Relaxed structures: Fm-3m K2Te(110) on I-42d CuInS2(110)

2 cells of K2Te(110) on 2 of CuInS2(110), with [001] along [1-10]; the film is strained by −3.5% and −4.4% in the plane and +3.4% along its normal. The learned potential PET-MAD placed the film on the substrate, for up to three pairs of terminations. DFT then relaxed up to 6 Å on each side of the interface, with the rest of the substrate held and the rest of the film rigid, and the same atoms of each slab alone.

The interface (24 Cu, 24 In, 28 K, 48 S and 14 Te atoms), relaxed in r2SCAN+rVV10:
138
Lattice="4.4591 6.3681 0 -9.0945 6.3681 0 0 0 56" pbc="T T F"
S 1.046 3.769 7.092
S -1.272 10.137 7.092
S -1.075 0.843 7.216
S -3.393 7.211 7.216
In -5.427 5.997 7.825
In 1.35 5.997 7.825
Cu -0.854 2.984 7.893
Cu -3.172 9.352 7.893
Cu -4.719 3.312 9.074
Cu 2.058 3.312 9.074
S -2.435 3.916 9.162
In -9.027 6.399 9.242
In -2.251 6.399 9.242
S -4.753 10.284 9.162
S -6.765 7.344 9.382
S 0.012 7.344 9.382
S -5.639 4.064 11.067
S 1.138 4.064 11.067
In -1.183 3.179 11.176
Cu -5.688 6.367 11.176
Cu 1.089 6.367 11.176
In -3.501 9.547 11.176
S -3.504 7.072 11.301
S 3.273 7.072 11.301
S -6.908 7.072 13.013
S -0.131 7.072 13.013
Cu 0 0 13.126
In -4.547 3.184 13.126
In 2.229 3.184 13.126
Cu -2.318 6.368 13.126
S -2.231 4.072 13.239
S -4.549 10.441 13.239
S -1.072 0.888 14.957
S -3.39 7.256 14.957
Cu -1.159 3.184 15.069
In -5.706 6.368 15.069
In 1.071 6.368 15.069
Cu -3.477 9.552 15.069
S 1.028 3.888 15.182
S -1.29 10.256 15.182
S -2.36 3.888 16.9
S -4.678 10.256 16.9
In 0 0 17.013
Cu -4.547 3.184 17.013
Cu 2.23 3.184 17.013
In -2.318 6.368 17.013
S -6.778 7.256 17.126
S -0.001 7.257 17.126
S -5.619 4.072 18.844
S 1.157 4.073 18.844
In -1.159 3.184 18.956
Cu -5.706 6.368 18.956
Cu 1.071 6.368 18.956
In -3.477 9.552 18.956
S -3.519 7.072 19.069
S 3.257 7.072 19.069
S -6.908 7.072 20.787
S -0.131 7.072 20.787
Cu 0 0 20.9
In -4.547 3.184 20.9
In 2.23 3.184 20.9
Cu -2.318 6.368 20.9
S -2.231 4.072 21.013
S -4.549 10.441 21.013
S -1.072 0.888 22.731
S -3.39 7.256 22.731
Cu -1.159 3.184 22.843
In -5.706 6.368 22.843
In 1.071 6.368 22.843
Cu -3.477 9.552 22.843
S 1.028 3.888 22.956
S -1.29 10.256 22.956
S -4.74 10.261 24.607
S -2.353 3.865 24.681
In -0.002 0.004 24.776
Cu 2.189 3.13 24.806
Cu -4.556 3.232 24.827
In -2.316 6.336 24.767
S -6.775 7.216 24.93
S -0.022 7.29 24.864
S 1.14 4.038 26.632
Cu 1.064 6.319 26.625
In -3.435 9.51 26.555
S -5.614 4.104 26.684
In -1.207 3.214 26.796
S -3.619 7.043 26.791
S 3.23 7.092 26.825
Cu -5.9 6.415 26.939
Cu -8.606 6.324 28.036
Cu -2.036 6.118 28.055
S 0 6.841 28.542
S -4.374 10.494 28.579
In -0.373 9.248 28.719
In 2.312 3.47 28.76
S -2.48 4.004 28.805
S -6.818 7.33 28.834
K -4.67 8.048 30.917
K 2.097 8.005 30.85
K -7.591 5.436 31.146
K -0.871 5.35 31.136
Te 2.423 4.642 31.348
Te -1.388 8.933 31.35
Te -1.625 3.506 34.138
K 3.907 6.586 34.16
Te -6.14 6.735 34.162
K -2.68 6.85 34.162
K 1.702 3.434 34.334
K -4.934 3.633 34.333
K -2.697 1.982 37.144
K -0.531 5.08 37.144
Te 2.89 5.125 37.145
K -7.244 5.166 37.144
K -5.078 8.264 37.144
Te -1.658 8.309 37.145
Te -1.614 3.533 40.118
K 1.807 3.574 40.117
Te -6.161 6.718 40.118
K 3.973 6.672 40.117
K -2.741 6.758 40.117
K -0.575 9.856 40.117
K -2.697 1.982 43.09
K -0.531 5.08 43.089
Te 2.89 5.125 43.091
K -7.244 5.166 43.09
K -5.078 8.264 43.089
Te -1.658 8.309 43.091
K 1.811 3.581 46.018
K 3.969 6.666 46.021
K -2.736 6.765 46.018
K -0.579 9.85 46.021
Te -1.617 3.534 46.095
Te -6.165 6.718 46.095
Te 2.887 5.119 48.903
Te -1.66 8.303 48.903
K -0.465 5.173 48.958
K 1.695 8.251 48.955
K -5.012 8.357 48.958
K -2.852 11.435 48.955

The strained slab of Fm-3m K2Te(110) alone (28 K and 14 Te atoms), relaxed in r2SCAN+rVV10:
42
Lattice="4.4591 6.3681 0 -9.0945 6.3681 0 0 0 30.72" pbc="T T F"
K -0.466 5.174 6.522
K 1.691 8.25 6.521
K -5.012 8.364 6.524
K -2.86 11.43 6.525
Te 2.884 5.122 6.567
Te -1.66 8.304 6.569
Te -1.619 3.531 9.391
Te -6.167 6.716 9.389
K 1.806 3.575 9.456
K 3.966 6.665 9.457
K -2.744 6.758 9.457
K -0.579 9.851 9.457
K -2.701 1.978 12.385
K -0.534 5.076 12.384
Te 2.886 5.122 12.386
K -7.248 5.162 12.385
K -5.082 8.26 12.384
Te -1.662 8.306 12.386
Te -1.618 3.53 15.359
K 1.803 3.57 15.358
Te -6.165 6.714 15.359
K 3.969 6.668 15.357
K -2.745 6.754 15.358
K -0.579 9.852 15.357
K -2.701 1.978 18.331
K -0.534 5.076 18.33
Te 2.886 5.122 18.332
K -7.248 5.162 18.331
K -5.082 8.26 18.33
Te -1.662 8.306 18.332
Te -1.621 3.53 21.335
K 1.807 3.577 21.259
Te -6.169 6.714 21.335
K 3.965 6.662 21.261
K -2.74 6.761 21.259
K -0.582 9.846 21.261
Te 2.883 5.115 24.143
Te -1.664 8.299 24.143
K -0.468 5.169 24.199
K 1.691 8.247 24.196
K -5.016 8.353 24.199
K -2.856 11.431 24.196
